Relaxed structures: P63/mmc V2AlC(0001) on F-43m CdS(111)A

9 cells of V2AlC(0001) on 4 of CdS(111)A, with [2-1-10] along [10-1]; the film is strained by −4.0% and −4.0% in the plane and +2.1% along its normal. The learned potential PET-MAD placed the film on the substrate, for up to three pairs of terminations. DFT then relaxed up to 6 Å on each side of the interface, with the rest of the substrate held and the rest of the film rigid, and the same atoms of each slab alone.

The interface (18 Al, 18 C, 28 Cd, 28 S and 36 V atoms), relaxed in r2SCAN+rVV10:
128
Lattice="8.2902 0 0 -4.1451 7.1795 0 0 0 48" pbc="T T F"
Cd 2.065 1.183 6.62
S 2.071 5.982 7.431
S 0.082 2.341 7.603
S 4.054 2.338 7.589
S -2.074 6.072 7.608
Cd 6.213 3.579 8.236
Cd 2.073 3.782 8.539
Cd 0.167 7.077 8.546
Cd 3.974 7.077 8.549
S -2.073 3.59 10.85
S 2.073 3.593 11.049
S 0.003 7.178 11.053
S 4.143 7.176 11.055
Cd 2.072 1.197 11.832
Cd 6.218 1.197 11.832
Cd 0 4.786 11.832
Cd 4.145 4.786 11.832
S 2.072 1.197 14.37
S 6.218 1.197 14.37
S 0 4.786 14.37
S 4.145 4.786 14.37
Cd 0 2.393 15.216
Cd 4.145 2.393 15.216
Cd -2.073 5.983 15.216
Cd 2.072 5.983 15.216
S 0 2.393 17.755
S 4.145 2.393 17.755
S -2.073 5.983 17.755
S 2.072 5.983 17.755
Cd 0 0 18.601
Cd 4.145 0 18.601
Cd -2.073 3.59 18.601
Cd 2.072 3.59 18.601
S 0 0 21.139
S 4.145 0 21.139
S -2.073 3.59 21.139
S 2.072 3.59 21.139
Cd 2.072 1.197 21.985
Cd 6.218 1.197 21.985
Cd 0 4.786 21.985
Cd 4.145 4.786 21.985
S 1.924 1.223 24.433
S 4.26 4.828 24.514
S 0.213 4.852 24.501
S 6.139 1.271 24.654
Cd -0.056 2.501 25.326
Cd -1.914 6.077 25.321
Cd 3.963 2.464 25.465
Cd 2.27 6.043 25.468
Cd 4.005 0.545 27.723
Cd 2.507 3.224 27.728
Cd -1.65 5.38 27.865
S 2.405 6.134 28.347
S -0.166 3.199 28.428
S 1.127 0.567 28.48
S 5.202 3.135 28.477
V 3.853 7.015 30.144
V 1.085 2.241 30.156
V 3.918 2.284 30.213
V 6.637 2.296 30.162
V -1.66 7.044 30.206
V 1.117 6.992 30.185
V -0.266 4.645 30.263
V 5.243 4.627 30.288
V 2.476 4.702 30.253
C -0.273 1.45 31.334
C 2.49 1.454 31.345
C 5.255 1.451 31.338
C -1.657 3.847 31.378
C 1.109 3.856 31.379
C 3.858 3.852 31.392
C -0.265 6.249 31.382
C 2.473 6.247 31.412
C -3.049 6.256 31.367
V 1.1 0.671 32.527
V 3.862 0.666 32.527
V 6.633 0.683 32.5
V -0.279 3.043 32.537
V 2.47 3.034 32.521
V 5.241 3.038 32.547
V -1.66 5.46 32.536
V 3.868 5.458 32.543
V 1.09 5.448 32.56
Al 1.104 2.254 34.723
Al 3.868 2.254 34.723
Al 6.631 2.254 34.723
Al -0.277 4.647 34.723
Al 2.486 4.647 34.723
Al 5.249 4.647 34.723
Al -1.659 7.04 34.723
Al 1.104 7.04 34.723
Al 3.868 7.04 34.723
V 1.106 0.662 36.899
V 3.87 0.662 36.899
V 6.633 0.662 36.899
V -0.275 3.055 36.899
V 2.488 3.055 36.899
V 5.251 3.055 36.899
V -1.657 5.448 36.899
V 1.106 5.448 36.899
V 3.87 5.448 36.899
C -0.276 1.459 38.071
C 2.487 1.459 38.071
C 5.25 1.459 38.071
C -1.658 3.853 38.071
C 1.105 3.853 38.071
C 3.869 3.853 38.071
C -3.04 6.246 38.071
C -0.276 6.246 38.071
C 2.487 6.246 38.071
V 1.106 2.256 39.229
V 3.87 2.256 39.229
V 6.633 2.256 39.229
V -0.275 4.649 39.229
V 2.488 4.649 39.229
V 5.251 4.649 39.229
V -1.657 7.042 39.229
V 1.106 7.042 39.229
V 3.87 7.042 39.229
Al 1.106 0.661 41.44
Al 3.869 0.661 41.44
Al 6.633 0.661 41.44
Al -0.276 3.054 41.44
Al 2.488 3.054 41.44
Al 5.251 3.054 41.44
Al -1.657 5.448 41.44
Al 1.106 5.448 41.44
Al 3.869 5.448 41.44

The strained slab of P63/mmc V2AlC(0001) alone (18 Al, 18 C and 36 V atoms), relaxed in r2SCAN+rVV10:
72
Lattice="8.2902 0 0 -4.1451 7.1795 0 0 0 25.6" pbc="T T F"
V 1.118 2.251 7.196
V 3.881 2.251 7.196
V 6.645 2.251 7.196
V -0.264 4.644 7.196
V 2.5 4.644 7.196
V 5.263 4.644 7.196
V -1.645 7.037 7.196
V 1.118 7.037 7.196
V 3.881 7.037 7.196
C -0.273 1.459 8.31
C 2.49 1.459 8.31
C 5.254 1.459 8.31
C -1.655 3.852 8.31
C 1.108 3.852 8.31
C 3.872 3.852 8.31
C -3.037 6.245 8.31
C -0.273 6.245 8.31
C 2.49 6.245 8.31
V 1.103 0.664 9.495
V 3.867 0.664 9.495
V 6.63 0.664 9.495
V -0.279 3.058 9.495
V 2.485 3.058 9.495
V 5.248 3.058 9.495
V -1.66 5.451 9.495
V 1.103 5.451 9.495
V 3.867 5.451 9.495
Al 1.109 2.255 11.685
Al 3.873 2.255 11.685
Al 6.636 2.255 11.685
Al -0.273 4.648 11.685
Al 2.491 4.648 11.685
Al 5.254 4.648 11.685
Al -1.654 7.041 11.685
Al 1.109 7.041 11.685
Al 3.873 7.041 11.685
V 1.111 0.663 13.862
V 3.875 0.663 13.862
V 6.638 0.663 13.862
V -0.27 3.056 13.862
V 2.493 3.056 13.862
V 5.256 3.056 13.862
V -1.652 5.449 13.862
V 1.111 5.449 13.862
V 3.875 5.449 13.862
C -0.272 1.46 15.034
C 2.492 1.46 15.034
C 5.255 1.46 15.034
C -1.653 3.853 15.034
C 1.11 3.853 15.034
C 3.874 3.853 15.034
C -3.035 6.246 15.034
C -0.271 6.246 15.034
C 2.492 6.246 15.034
V 1.111 2.256 16.192
V 3.875 2.256 16.192
V 6.638 2.256 16.192
V -0.27 4.649 16.192
V 2.493 4.649 16.192
V 5.256 4.649 16.192
V -1.652 7.043 16.192
V 1.111 7.043 16.192
V 3.875 7.043 16.192
Al 1.111 0.662 18.402
Al 3.874 0.662 18.402
Al 6.638 0.662 18.402
Al -0.271 3.055 18.402
Al 2.493 3.055 18.402
Al 5.256 3.055 18.402
Al -1.653 5.448 18.402
Al 1.111 5.448 18.402
Al 3.874 5.448 18.402

The interface (18 Al, 18 C, 28 Cd, 28 S and 36 V atoms), relaxed in r2SCAN+rVV10:
128
Lattice="8.2902 0 0 -4.1451 7.1795 0 0 0 50.4" pbc="T T F"
S 4.142 2.344 7.605
S -2.031 6.013 7.608
S 2.023 6.007 7.605
Cd 4.143 0.003 8.559
Cd 2.458 3.814 8.6
Cd 5.827 3.816 8.595
Cd 4.139 6.735 8.597
S -0.002 0.014 11.088
S 4.142 0 11.124
S -2.066 3.585 11.087
S 2.059 3.585 11.091
Cd 2.086 1.189 11.93
Cd 6.199 1.188 11.929
Cd -0.005 4.804 11.93
Cd 4.142 4.788 11.948
S 2.072 1.197 14.471
S 6.218 1.197 14.471
S 0 4.786 14.471
S 4.145 4.786 14.471
Cd 0 2.393 15.317
Cd 4.145 2.393 15.317
Cd -2.073 5.983 15.317
Cd 2.072 5.983 15.317
S 0 2.393 17.856
S 4.145 2.393 17.856
S -2.073 5.983 17.856
S 2.072 5.983 17.856
Cd 0 0 18.702
Cd 4.145 0 18.702
Cd -2.073 3.59 18.702
Cd 2.072 3.59 18.702
S 0 0 21.24
S 4.145 0 21.24
S -2.073 3.59 21.24
S 2.072 3.59 21.24
Cd 2.072 1.197 22.086
Cd 6.218 1.197 22.086
Cd 0 4.786 22.086
Cd 4.145 4.786 22.086
S 2.072 1.197 24.625
S 6.218 1.197 24.625
S 0 4.786 24.625
S 4.145 4.786 24.625
Cd 4.146 2.393 25.314
Cd 0.001 2.387 25.502
Cd -2.075 5.984 25.5
Cd 2.078 5.985 25.502
S 4.165 2.384 27.837
S 0.023 2.339 28.03
S -2.085 5.992 28.025
S 2.132 5.996 28.03
Cd 4.17 0.157 28.993
Cd 2.241 3.497 28.995
Cd 6.098 3.493 28.992
Cd -4.116 7.166 29.015
S 0.023 4.776 30.049
V 0.031 1.571 31.57
V 2.805 1.583 31.578
V 5.549 1.585 31.577
V 4.179 3.963 31.578
V -2.732 6.367 31.567
V 2.803 6.371 31.57
V -1.358 3.966 31.684
V 1.419 3.97 31.689
V 0.034 6.376 31.684
C 1.407 0.787 32.703
C 6.934 0.786 32.705
C 4.169 5.572 32.703
C 4.17 0.819 32.764
C 0.025 3.17 32.78
C 2.818 3.162 32.768
C 5.524 3.163 32.764
C -1.363 5.576 32.78
C 1.415 5.577 32.781
V 2.776 0.005 33.921
V 5.559 0.003 33.927
V -1.366 2.368 33.927
V 1.405 2.372 33.928
V 4.164 2.385 33.937
V -2.759 4.777 33.92
V 2.796 4.782 33.927
V -4.122 7.169 33.898
V 0.019 4.778 33.965
Al 0.025 1.582 36.114
Al 2.789 1.582 36.114
Al 5.552 1.582 36.114
Al -1.356 3.976 36.114
Al 1.407 3.976 36.114
Al 4.17 3.976 36.114
Al -2.738 6.369 36.114
Al 0.025 6.369 36.114
Al 2.789 6.369 36.114
V -1.354 2.383 38.291
V 1.409 2.383 38.291
V 4.172 2.383 38.291
V -2.736 4.777 38.291
V 0.027 4.777 38.291
V 2.791 4.777 38.291
V -4.118 7.17 38.291
V -1.354 7.17 38.291
V 1.409 7.17 38.291
C 1.408 0.788 39.463
C 4.171 0.788 39.463
C 6.935 0.788 39.463
C 0.026 3.181 39.463
C 2.79 3.181 39.463
C 5.553 3.181 39.463
C -1.355 5.574 39.463
C 1.408 5.574 39.463
C 4.171 5.574 39.463
V 0.027 1.584 40.621
V 2.791 1.584 40.621
V 5.554 1.584 40.621
V -1.354 3.977 40.621
V 1.409 3.977 40.621
V 4.172 3.977 40.621
V -2.736 6.37 40.621
V 0.027 6.37 40.621
V 2.791 6.37 40.621
Al -1.355 2.383 42.831
Al 1.409 2.383 42.831
Al 4.172 2.383 42.831
Al -2.736 4.776 42.831
Al 0.027 4.776 42.831
Al 2.79 4.776 42.831
Al -4.118 7.169 42.831
Al -1.355 7.169 42.831
Al 1.409 7.169 42.831
